Relaxed structures from a DFT study of one Ti atom on free-standing pristine monolayer 1H-MoS2, at 4% biaxial tension

They can include metastable forms and reference structures, such as a clean host or a free molecule. Learned potentials proposed many of the starting structures, and made any amorphous part.

A slab (Mo27S54Ti, net moment 2 μB), relaxed in r2SCAN+rVV10:
82
Lattice="14.8468 8.5718 0 -14.8468 8.5718 0 0 0 17" pbc="T T F"
S 0.002 4.063 6.89
S -3.521 15.103 6.889
S 3.526 15.103 6.89
S -3.29 3.826 6.987
S 3.295 3.826 6.987
S -8.164 6.626 6.974
S 8.169 6.626 6.974
S -4.92 6.664 6.976
S -1.658 6.75 6.975
S 1.663 6.75 6.975
S 4.925 6.664 6.976
S -13.166 9.535 7
S -9.879 9.501 6.987
S -6.606 9.494 6.976
S -3.313 9.539 6.976
S 3.318 9.539 6.976
S 6.611 9.494 6.976
S 9.884 9.501 6.987
S 13.171 9.535 7
S 0.003 9.559 6.981
S -5.018 12.321 6.974
S 5.023 12.322 6.975
S -8.281 12.355 6.98
S -1.67 12.37 6.987
S 1.675 12.37 6.987
S 8.286 12.355 6.98
S 0.003 15.199 7
Mo 0.002 2.374 8.5
Mo -4.926 4.765 8.5
Mo 4.931 4.765 8.5
Mo -1.647 4.87 8.5
Mo 1.651 4.87 8.5
Mo -9.797 7.555 8.5
Mo -6.559 7.596 8.5
Mo 6.564 7.596 8.5
Mo 9.802 7.556 8.5
Mo -3.301 7.654 8.5
Mo 0.003 7.675 8.5
Mo 3.306 7.654 8.5
Mo -8.248 10.448 8.5
Mo -4.98 10.446 8.5
Mo 4.985 10.446 8.5
Mo 8.253 10.448 8.5
Mo -11.507 10.492 8.5
Mo -1.666 10.483 8.5
Mo 1.671 10.484 8.5
Mo 11.512 10.493 8.5
Mo -6.65 13.297 8.5
Mo -3.396 13.271 8.5
Mo 0.002 13.283 8.5
Mo 3.401 13.271 8.5
Mo 6.655 13.297 8.5
Mo -2.059 15.947 8.5
Mo 2.064 15.948 8.5
Ti 0.003 17.138 8.5
S -3.29 3.826 10.013
S 3.295 3.826 10.013
S -8.164 6.626 10.026
S 8.169 6.626 10.025
S -4.92 6.664 10.024
S -1.658 6.75 10.026
S 1.663 6.749 10.026
S 4.926 6.664 10.024
S -13.166 9.535 10
S -9.879 9.501 10.013
S -6.606 9.494 10.024
S -3.313 9.539 10.024
S 3.318 9.539 10.024
S 6.611 9.493 10.024
S 9.884 9.501 10.013
S 13.171 9.534 10
S 0.003 9.559 10.02
S -5.018 12.322 10.026
S 5.023 12.322 10.026
S -8.281 12.355 10.019
S -1.671 12.37 10.013
S 1.675 12.37 10.013
S 8.286 12.355 10.02
S 0.002 15.199 10
S 0.002 4.063 10.111
S -3.521 15.103 10.11
S 3.526 15.103 10.11

A slab (Mo27S54Ti, net moment 2 μB), relaxed in r2SCAN+rVV10:
82
Lattice="14.8468 8.5718 0 -14.8468 8.5718 0 0 0 17" pbc="T T F"
S -0.731 14.688 6.555
S -1.525 0.954 7.123
S 11.17 6.531 7.115
S 1.696 12.36 7.147
S -3.264 3.818 7.249
S 9.867 9.507 7.233
S -1.818 12.159 7.188
S 1.853 1.168 7.279
S -6.575 3.82 7.271
S 6.587 3.81 7.345
S 0.073 3.894 7.285
S 3.378 3.909 7.347
S 8.123 6.641 7.288
S -8.17 6.678 7.32
S -4.918 6.651 7.308
S -1.63 6.664 7.301
S 1.673 6.697 7.304
S 4.938 6.706 7.314
S -11.421 6.784 7.335
S -6.59 9.495 7.345
S -3.333 9.453 7.303
S -0.004 9.493 7.268
S 3.317 9.534 7.263
S 6.595 9.537 7.271
S -5.059 12.29 7.282
S 4.986 12.411 7.265
S -9.797 9.55 7.388
Ti 0.267 16.482 7.406
Mo 12.831 7.471 8.478
Mo -0.096 13.22 8.494
Mo 11.578 10.447 8.69
Mo 1.653 10.505 8.74
Mo -3.406 13.267 8.727
Mo 3.316 13.367 8.745
Mo 0.146 2.016 8.771
Mo -4.91 4.736 8.795
Mo -8.207 4.767 8.809
Mo -1.616 4.754 8.8
Mo 1.69 4.828 8.846
Mo 8.213 4.756 8.837
Mo -3.28 7.585 8.834
Mo 0.019 7.626 8.816
Mo 9.782 7.58 8.761
Mo 3.299 7.667 8.823
Mo 6.565 7.654 8.824
Mo -4.952 10.428 8.843
Mo -1.681 10.409 8.792
Mo 4.958 10.503 8.781
Mo 8.258 10.482 8.769
Mo 3.433 2.04 8.889
Mo 4.982 4.837 8.868
Mo -9.75 7.616 8.891
Mo -6.542 7.587 8.858
Mo -8.193 10.492 8.889
Mo -12.744 7.947 9.002
S 0.004 15.365 9.679
S 13.223 9.392 10.095
S 9.939 9.521 10.245
S -1.637 12.406 10.187
S 1.559 12.468 10.168
S -3.38 15.169 10.238
S -3.26 3.722 10.276
S 0.021 3.846 10.343
S -1.619 6.646 10.336
S 8.2 6.682 10.343
S 0.027 9.553 10.301
S 3.287 9.6 10.302
S 6.607 9.575 10.313
S -4.958 12.356 10.328
S 4.936 12.397 10.283
S 8.285 12.357 10.31
S 1.769 1.206 10.445
S 6.619 3.844 10.393
S 3.36 3.932 10.4
S -11.393 6.586 10.428
S -8.145 6.618 10.391
S -4.893 6.605 10.356
S 1.662 6.726 10.359
S 4.941 6.75 10.37
S -9.803 9.549 10.413
S -6.551 9.493 10.39
S -3.284 9.489 10.357
